Relaxed point defects in CeK2O3 (C2/m)

Each is one defect in a periodic cell, named by the atoms that it adds and removes. Nearby atoms may have rearranged, and its site needn't be the most stable one. Unless it was free, the lattice is the bulk crystal's, which may come from another functional.

O in place of one Ce atom (Ce7K16O25, charge -1, atomic moments summing to 0.9 μB), loosely relaxed in r2SCAN:
48
Lattice="5.2458 -5.4069 -6.228 5.2458 5.4069 -6.228 7.2874 -5.4069 6.1782" pbc="T T T"
K 12.681 -1.79 -9.402
K 9.456 0.017 -9.426
O 7.649 -3.204 -7.72
O 13.476 -3.408 -7.509
O 10.462 -2.032 -7.494
O 7.635 -0.014 -7.53
O 7.239 3.281 -7.489
Ce 8.484 -1.853 -6.447
K 8.273 -5.35 -6.257
Ce 11.583 -3.612 -6.289
Ce 8.378 1.776 -6.267
K 14.81 -5.302 -6.208
K 11.517 -0.004 -6.114
O 5.182 -3.256 -5.373
O 12.277 -5.391 -5.051
O 9.622 -3.339 -5.13
O 12.853 -2.146 -5.079
O 9.05 -0.108 -5.082
O 6.504 1.945 -5.086
O 6.097 -5.764 -4.86
O 5.982 -2.214 -4.836
K 10.272 -5.31 -3.277
K 4.379 1.757 -3.253
K 10.331 -1.774 -3.155
K 13.412 -7.106 -3.052
K 7.133 -3.839 -3.085
K 7.363 -0.031 -3.096
K 13.391 -3.743 -3.049
K 4.015 -1.488 -2.937
O 10.945 -7.155 -1.532
O 11.728 -0.404 -1.443
O 11.271 -3.421 -1.264
O 5.06 -3.326 -1.254
O 8.143 -2.054 -1.27
O 8.558 -5.34 -1.235
O 5.537 0.006 -1.222
Ce 9.422 -7.112 -0.177
K 12.506 -5.519 -0.121
Ce 12.536 -1.786 -0.104
Ce 9.403 -3.548 -0.033
Ce 6.258 -1.808 -0.015
O 10.123 -5.365 1.142
O 10.564 -2.064 1.139
O 11.123 -8.584 1.241
O 7.458 -3.289 1.2
O 4.358 -2.114 1.181
K 8.415 -5.194 3.192
K 5.3 -3.789 3.162

O in place of one Ce atom (Ce7K16O25, charge -3, atomic moments summing to 0.8 μB), loosely relaxed in r2SCAN:
48
Lattice="5.2458 -5.4069 -6.228 5.2458 5.4069 -6.228 7.2874 -5.4069 6.1782" pbc="T T T"
K 9.316 0.186 -9.597
K 12.678 -1.796 -9.375
O 7.683 -3.221 -7.837
O 13.392 -3.44 -7.474
O 10.417 -2.065 -7.485
O 7.615 -0.045 -7.532
O 7.249 3.282 -7.479
Ce 8.427 -1.885 -6.448
K 8.22 -5.352 -6.289
K 14.762 -5.36 -6.258
Ce 11.517 -3.63 -6.255
Ce 8.361 1.76 -6.272
K 11.506 -0.004 -6.226
O 6.187 -2.733 -5.381
O 9.519 -3.385 -5.108
O 12.528 -2.117 -5.06
O 9.126 -0.04 -5.118
O 6.514 1.901 -5.069
O 12.231 -5.461 -5.044
O 6.07 -5.851 -4.845
O 15.357 -3.2 -4.821
O 6.555 -1.71 -4.557
K 4.402 1.716 -3.257
K 10.304 -5.385 -3.21
K 10.341 -1.8 -3.185
K 13.441 -7.1 -3.084
K 7.192 -3.877 -3.102
K 13.407 -3.691 -3.119
K 4.11 -1.661 -3.124
K 7.491 0.081 -3.031
O 10.963 -7.221 -1.479
O 11.709 -0.439 -1.483
O 11.267 -3.464 -1.267
O 5.061 -3.349 -1.288
O 8.134 -2.071 -1.284
O 8.564 -5.319 -1.228
O 5.516 -0.044 -1.249
K 12.49 -5.551 -0.125
Ce 12.524 -1.785 -0.089
Ce 9.432 -7.254 -0.025
Ce 9.399 -3.61 -0.045
Ce 6.255 -1.832 -0.045
O 10.541 -2.091 1.138
O 10.147 -5.354 1.192
O 7.427 -3.321 1.206
O 4.348 -2.116 1.174
K 8.419 -5.268 3.191
K 5.347 -3.784 3.154

K in place of one O atom (Ce8K17O23, charge +1), loosely relaxed in r2SCAN:
48
Lattice="5.2458 -5.4069 -6.228 5.2458 5.4069 -6.228 7.2874 -5.4069 6.1782" pbc="T T T"
K 12.534 -1.759 -9.352
K 9.512 0.038 -9.347
O 10.361 -2.068 -7.51
O 7.696 -0.03 -7.472
O 7.124 -3.253 -7.353
O 13.497 -3.309 -7.414
O 7.086 3.26 -7.429
Ce 11.569 -3.639 -6.275
Ce 8.538 -1.807 -6.339
Ce 8.363 1.772 -6.205
K 14.673 -5.446 -6.058
O 5.982 -5.438 -5.088
O 12.219 -5.448 -5.068
O 9.604 -3.358 -5.095
O 12.753 -2.103 -5.027
O 9.021 -0.062 -4.984
O 6.408 1.999 -5.049
K 5.776 -0.248 -4.139
K 10.295 -5.468 -3.295
K 13.61 -7.122 -3.21
K 13.584 -3.775 -3.21
K 10.6 -1.756 -3.243
K 7.355 -3.814 -3.128
K 3.948 1.767 -3.001
K 3.75 -1.837 -2.888
K 8.138 0.005 -2.573
O 5.648 -0.029 -1.406
O 11.292 -7.592 -1.314
O 11.266 -3.289 -1.304
O 11.71 -0.043 -1.327
O 8.693 -5.427 -1.216
O 5.04 -3.376 -1.245
O 8.19 -2.169 -1.229
K 12.454 -5.412 -0.734
Ce 12.439 -9.163 -0.175
Ce 6.248 -1.864 -0.075
K 3.136 -0.012 -0.074
Ce 9.434 -7.218 -0.022
K 6.287 -5.426 -0.03
Ce 9.419 -3.629 -0.025
Ce 12.489 -1.879 -0.045
O 10.685 -8.733 1.201
O 10.326 -5.445 1.178
O 7.489 -3.368 1.189
O 4.308 -2.091 1.164
O 10.607 -2.114 1.207
K 5.346 -3.707 2.947
K 8.297 -5.452 2.985

K in place of one O atom (Ce8K17O23, charge +3), loosely relaxed in r2SCAN:
48
Lattice="5.2458 -5.4069 -6.228 5.2458 5.4069 -6.228 7.2874 -5.4069 6.1782" pbc="T T T"
K 12.557 -1.754 -9.408
K 9.526 -0.003 -9.322
O 10.338 -2.145 -7.563
O 7.741 -0.077 -7.453
O 13.488 -3.29 -7.435
O 7.099 3.28 -7.44
Ce 11.586 -3.661 -6.317
Ce 8.647 -1.703 -6.26
Ce 8.354 1.802 -6.239
K 14.66 -5.487 -6.078
O 6.69 -2.516 -5.721
O 5.917 -5.488 -5.116
O 12.221 -5.474 -5.118
O 9.651 -3.333 -5.143
O 12.721 -2.121 -5.092
O 6.407 1.936 -5.102
O 9.081 -0.022 -4.976
K 6.023 -0.497 -4.23
K 13.641 -7.123 -3.283
K 10.314 -5.442 -3.322
K 7.343 -3.772 -3.271
K 13.603 -3.78 -3.237
K 10.617 -1.783 -3.246
K 4.297 1.696 -3.244
K 3.75 -1.744 -2.917
K 8.226 0.025 -2.552
O 11.753 -0.071 -1.355
O 5.677 -0.045 -1.427
O 11.299 -7.689 -1.278
O 8.697 -5.449 -1.263
O 4.997 -3.351 -1.269
O 11.27 -3.326 -1.317
O 8.165 -2.197 -1.277
K 12.468 -5.485 -0.734
Ce 9.394 -7.203 -0.063
K 6.295 -5.414 -0.138
Ce 9.403 -3.654 -0.072
Ce 6.252 -1.871 -0.119
Ce 12.482 -1.916 -0.097
K 3.091 0.048 -0.07
Ce 12.27 -9.214 -0.041
O 10.267 -5.468 1.124
O 7.487 -3.359 1.146
O 4.283 -2.057 1.089
O 10.59 -8.757 1.245
O 10.594 -2.154 1.156
K 8.196 -5.552 2.849
K 5.369 -3.677 2.892

K in place of one O atom (Ce8K17O23, charge +2, atomic moments summing to 0.7 μB), loosely relaxed in r2SCAN:
48
Lattice="5.2458 -5.4069 -6.228 5.2458 5.4069 -6.228 7.2874 -5.4069 6.1782" pbc="T T T"
K 12.565 -1.753 -9.421
K 9.538 -0.017 -9.334
O 10.37 -2.144 -7.55
O 13.48 -3.301 -7.452
O 7.721 -0.039 -7.486
O 7.109 3.265 -7.472
Ce 11.563 -3.655 -6.326
Ce 8.566 -1.754 -6.272
Ce 8.356 1.79 -6.255
K 14.667 -5.479 -6.078
O 6.607 -2.395 -5.482
O 5.943 -5.512 -5.122
O 12.219 -5.484 -5.128
O 9.66 -3.381 -5.133
O 12.737 -2.124 -5.092
O 6.411 1.979 -5.112
O 9.077 -0.036 -5.006
K 5.981 -0.36 -4.135
K 13.63 -7.13 -3.268
K 10.33 -5.46 -3.312
K 7.344 -3.784 -3.256
K 10.629 -1.8 -3.271
K 13.59 -3.8 -3.245
K 4.201 1.742 -3.194
K 3.767 -1.788 -2.958
K 8.268 0.001 -2.558
O 5.679 -0.059 -1.43
O 11.733 -0.091 -1.361
O 11.279 -7.639 -1.319
O 8.693 -5.449 -1.264
O 5.011 -3.36 -1.284
O 11.272 -3.343 -1.332
O 8.178 -2.2 -1.278
K 12.479 -5.481 -0.669
Ce 12.338 -9.168 -0.071
Ce 9.406 -7.225 -0.076
K 6.287 -5.425 -0.128
Ce 9.409 -3.655 -0.083
Ce 6.257 -1.88 -0.128
Ce 12.485 -1.892 -0.118
K 3.104 0.02 -0.088
O 10.27 -5.467 1.117
O 7.486 -3.363 1.138
O 10.591 -2.153 1.136
O 4.303 -2.077 1.09
O 10.6 -8.776 1.204
K 8.227 -5.537 2.872
K 5.382 -3.695 2.888

K in place of one Ce atom (Ce7K17O24, charge -2, atomic moments summing to 0.8 μB), loosely relaxed in r2SCAN:
48
Lattice="5.2458 -5.4069 -6.228 5.2458 5.4069 -6.228 7.2874 -5.4069 6.1782" pbc="T T T"
K 12.652 -1.758 -9.364
K 9.374 0.056 -9.429
O 7.524 -3.205 -7.644
O 13.391 -3.394 -7.464
O 10.372 -2.05 -7.451
O 7.637 0.05 -7.476
O 7.232 3.326 -7.468
K 14.71 -5.378 -6.267
Ce 11.515 -3.598 -6.251
Ce 8.383 -1.819 -6.26
Ce 8.384 1.814 -6.278
K 8.315 -5.376 -6.243
K 5.245 -3.602 -6.228
K 5.249 -0.112 -6.229
O 12.255 -5.427 -5.053
O 12.651 -2.047 -5.052
O 9.169 0.049 -5.073
O 6.485 1.991 -5.057
O 9.632 -3.392 -5.045
O 6.049 -5.752 -4.877
O 6.761 -1.872 -4.862
K 10.383 -5.375 -3.168
K 4.291 1.724 -3.152
K 13.573 -7.038 -3.142
K 7.262 -3.766 -3.142
K 13.487 -3.683 -3.131
K 10.374 -1.758 -3.142
K 4.206 -1.632 -3.134
K 7.394 0.032 -3.114
O 11.017 -7.276 -1.415
O 11.734 -0.343 -1.407
O 5.08 -3.307 -1.281
O 8.613 -5.356 -1.205
O 11.293 -3.418 -1.225
O 8.168 -2.082 -1.239
O 5.525 -0.018 -1.226
Ce 12.53 -1.814 -0.052
Ce 9.389 -7.228 -0.018
K 6.268 -5.376 -0.027
Ce 9.396 -3.588 -0.003
Ce 6.267 -1.812 -0.026
O 10.145 -5.359 1.192
O 7.454 -3.307 1.23
O 4.364 -2.085 1.188
O 10.548 -2.079 1.19
O 10.254 -8.613 1.362
K 8.41 -5.348 3.145
K 5.273 -3.765 3.092

Ce in place of one K atom (Ce9K15O24, charge +2, atomic moments summing to 0.9 μB), loosely relaxed in r2SCAN:
48
Lattice="5.2458 -5.4069 -6.228 5.2458 5.4069 -6.228 7.2874 -5.4069 6.1782" pbc="T T T"
K 12.495 -1.717 -9.383
K 9.346 0.009 -9.327
O 13.435 -3.295 -7.483
O 10.259 -2.075 -7.453
O 7.164 -3.323 -7.389
O 7.159 3.328 -7.385
O 7.341 0 -7.34
Ce 11.509 -3.601 -6.258
K 11.504 0.001 -6.26
K 8.388 -5.404 -6.214
Ce 5.251 -3.62 -6.229
Ce 8.4 -1.821 -6.227
Ce 8.401 1.82 -6.225
O 12.222 -5.41 -5.077
O 12.754 -2.083 -5.064
O 6.286 -1.806 -5.106
O 9.116 0 -5.086
O 6.282 1.808 -5.113
O 5.948 -5.411 -5.008
O 9.573 -3.293 -5.03
K 13.621 -7.096 -3.196
K 10.372 -5.411 -3.205
K 7.257 -3.689 -3.156
K 13.621 -3.721 -3.199
K 4.156 -1.684 -3.087
K 10.528 -1.723 -3.134
K 7.406 0.009 -3.079
K 4.163 1.688 -3.089
O 8.193 -2.11 -1.253
O 11.828 0 -1.275
O 11.5 -7.216 -1.176
O 8.658 -5.396 -1.198
O 11.495 -3.605 -1.176
O 5.014 -3.325 -1.224
O 5.553 -0.003 -1.206
Ce 9.378 -7.232 -0.06
Ce 12.532 -5.412 -0.052
Ce 9.378 -3.58 -0.062
Ce 12.531 -1.786 -0.057
K 9.386 0 -0.069
Ce 6.261 -1.805 -0.026
O 10.632 -8.741 1.104
O 10.438 -5.399 1.054
O 10.625 -2.076 1.103
O 7.513 -3.327 1.163
O 4.329 -2.116 1.2
K 8.428 -5.407 3.046
K 5.283 -3.687 3.095
